Relaxed structures: Fm-3m CoSi2(110) on Pnma Np(010)

3 cells of CoSi2(110) on 2 of Np(010), with [1-1-2] along [100]; the film is strained by +3.3% and +0.6% in the plane and −1.6% along its normal. The learned potential PET-MAD placed the film on the substrate, for up to three pairs of terminations. DFT then relaxed up to 6 Å on each side of the interface, with the rest of the substrate held and the rest of the film rigid, and the same atoms of each slab alone.

The interface (21 Co, 40 Np and 42 Si atoms), relaxed in r2SCAN+rVV10:
103
Lattice="0 6.5384 0 -9.493 0 0 0 0 35.84" pbc="T T F"
Np -8.528 0.388 6.92
Np -3.781 0.388 6.92
Np -5.379 2.289 6.871
Np -0.632 2.289 6.871
Np -8.094 3.666 6.923
Np -3.347 3.666 6.923
Np -6.481 5.557 6.882
Np -1.735 5.557 6.882
Np -7.779 1.346 9.027
Np -3.033 1.346 9.027
Np -8.836 4.612 9.039
Np -4.089 4.612 9.039
Np -6.006 3.091 9.072
Np -1.26 3.091 9.072
Np -5.858 6.367 9.079
Np -1.111 6.367 9.079
Np -8.452 0.298 11.235
Np -3.706 0.298 11.235
Np -5.392 2.088 11.235
Np -0.645 2.088 11.235
Np -8.161 3.568 11.235
Np -3.414 3.568 11.235
Np -6.474 5.357 11.235
Np -1.728 5.357 11.235
Np -7.653 1.143 13.419
Np -6.01 2.971 13.45
Np -4.136 4.577 13.485
Np -3.043 1.298 13.582
Np -8.807 4.48 13.555
Np -1.101 6.24 13.553
Np -1.216 2.934 13.73
Np -5.87 6.154 14.348
Np -8.721 0.978 15.605
Np -4.131 0.611 15.656
Np -7.905 3.597 15.784
Np -1.57 5.449 15.797
Np -5.508 2.673 15.854
Np -3.551 4.088 15.875
Np -1.247 2.084 16.124
Np -7.188 5.817 16.393
Co -5.994 1.741 18.133
Co -2.721 6.309 18.106
Si -3.603 1.92 18.189
Co -9.096 4.112 18.156
Si -5.018 6.183 18.236
Si -0.342 6.315 18.21
Si -8.312 1.891 18.266
Si -1.88 4.135 18.29
Si -6.724 3.892 18.354
Si -1.967 0.805 20.046
Si -5.115 2.92 20.035
Co -2.775 2.987 20.01
Co -5.934 5.123 20.026
Si -3.553 5.177 20.033
Co -9.111 0.818 20.085
Si -6.758 0.752 20.097
Si -0.411 2.996 20.058
Si -8.305 5.165 20.064
Si -8.275 1.904 21.924
Co -5.922 1.881 21.901
Si -3.567 1.88 21.9
Co -9.097 4.072 21.909
Si -6.742 4.053 21.912
Si -1.96 4.067 21.9
Si -5.121 6.235 21.902
Co -2.775 6.243 21.901
Si -0.429 6.236 21.917
Co -9.093 0.793 23.764
Si -6.755 0.778 23.765
Si -1.94 0.808 23.764
Si -5.105 2.987 23.764
Co -2.765 2.973 23.764
Si -0.426 2.958 23.765
Si -3.59 5.137 23.765
Si -8.269 5.167 23.764
Co -5.929 5.152 23.764
Si -8.268 1.901 25.588
Co -5.93 1.884 25.606
Si -3.59 1.87 25.59
Si -6.755 4.05 25.59
Co -9.095 4.064 25.606
Si -1.939 4.08 25.588
Co -2.766 6.243 25.606
Si -0.426 6.229 25.59
Si -5.103 6.26 25.588
Si -6.751 0.784 27.444
Si -1.946 0.811 27.445
Si -5.11 2.99 27.445
Si -0.422 2.964 27.444
Si -3.587 5.143 27.444
Si -8.274 5.17 27.445
Co -9.095 0.797 27.452
Co -2.767 2.976 27.452
Co -5.931 5.156 27.452
Si -3.648 1.809 29.183
Co -5.934 1.887 29.231
Si -8.221 1.965 29.186
Si -6.812 3.988 29.183
Co -9.098 4.067 29.231
Si -1.892 4.144 29.186
Co -2.77 6.246 29.231
Si -0.484 6.168 29.183
Si -5.057 6.324 29.186

The slab of Pnma Np(010) alone (40 Np atoms), relaxed in r2SCAN+rVV10:
40
Lattice="0 6.5384 0 -9.493 0 0 0 0 22.4" pbc="T T F"
Np -5.379 2.289 6.808
Np -0.632 2.289 6.808
Np -6.481 5.557 6.819
Np -1.735 5.557 6.819
Np -8.528 0.388 6.857
Np -3.781 0.388 6.857
Np -8.094 3.666 6.86
Np -3.347 3.666 6.86
Np -7.779 1.346 8.964
Np -3.033 1.346 8.964
Np -6.006 3.091 9.01
Np -1.26 3.091 9.01
Np -8.836 4.612 8.976
Np -4.089 4.612 8.976
Np -5.858 6.367 9.016
Np -1.111 6.367 9.016
Np -8.452 0.298 11.172
Np -3.706 0.298 11.172
Np -5.392 2.088 11.172
Np -0.645 2.088 11.172
Np -8.161 3.568 11.172
Np -3.414 3.568 11.172
Np -6.474 5.357 11.172
Np -1.728 5.357 11.172
Np -7.754 1.189 13.479
Np -3.01 1.192 13.475
Np -6.081 2.951 13.504
Np -1.337 2.954 13.5
Np -8.857 4.46 13.476
Np -4.113 4.458 13.479
Np -5.786 6.22 13.504
Np -1.037 6.223 13.5
Np -8.337 0.448 15.762
Np -3.574 0.45 15.757
Np -5.308 2.079 15.771
Np -0.573 2.079 15.77
Np -8.291 3.717 15.757
Np -3.53 3.718 15.762
Np -6.558 5.347 15.771
Np -1.8 5.349 15.769

The strained slab of Fm-3m CoSi2(110) alone (21 Co and 42 Si atoms), relaxed in r2SCAN+rVV10:
63
Lattice="0 6.5384 0 -9.493 0 0 0 0 24" pbc="T T F"
Co -5.924 1.809 6.466
Si -3.612 1.756 6.535
Si -8.237 1.862 6.534
Si -6.776 3.935 6.535
Co -9.089 3.988 6.466
Si -1.908 4.042 6.535
Si -0.447 6.114 6.535
Si -5.073 6.221 6.535
Co -2.76 6.168 6.466
Co -9.088 0.719 8.294
Si -6.735 0.712 8.29
Si -1.948 0.726 8.29
Si -5.113 2.906 8.29
Co -2.76 2.898 8.294
Si -0.407 2.891 8.29
Si -8.277 5.085 8.29
Co -5.924 5.078 8.294
Si -3.571 5.071 8.29
Co -5.923 1.808 10.148
Co -9.088 3.988 10.148
Co -2.759 6.167 10.148
Si -8.267 1.824 10.151
Si -3.579 1.792 10.151
Si -6.744 3.972 10.151
Si -1.939 4.004 10.151
Si -5.103 6.183 10.151
Si -0.415 6.151 10.151
Co -9.087 0.718 12.001
Si -6.748 0.703 12.002
Si -1.934 0.733 12.001
Si -5.098 2.912 12.001
Co -2.758 2.898 12.001
Si -0.419 2.882 12.002
Si -8.263 5.092 12.001
Co -5.923 5.077 12.001
Si -3.584 5.062 12.002
Si -8.261 1.826 13.825
Co -5.924 1.809 13.844
Si -3.584 1.795 13.827
Co -9.088 3.989 13.844
Si -6.748 3.975 13.827
Si -1.932 4.005 13.825
Si -5.097 6.185 13.825
Co -2.759 6.168 13.844
Si -0.419 6.154 13.827
Co -9.089 0.722 15.69
Si -6.744 0.709 15.681
Si -1.939 0.736 15.682
Si -5.103 2.915 15.682
Co -2.76 2.901 15.69
Si -0.416 2.889 15.681
Si -8.268 5.095 15.682
Co -5.924 5.08 15.69
Si -3.58 5.068 15.681
Si -3.641 1.734 17.421
Si -8.215 1.89 17.424
Si -6.806 3.913 17.421
Si -1.886 4.069 17.424
Si -0.477 6.093 17.421
Si -5.05 6.248 17.424
Co -5.928 1.812 17.468
Co -9.092 3.991 17.468
Co -2.763 6.171 17.468
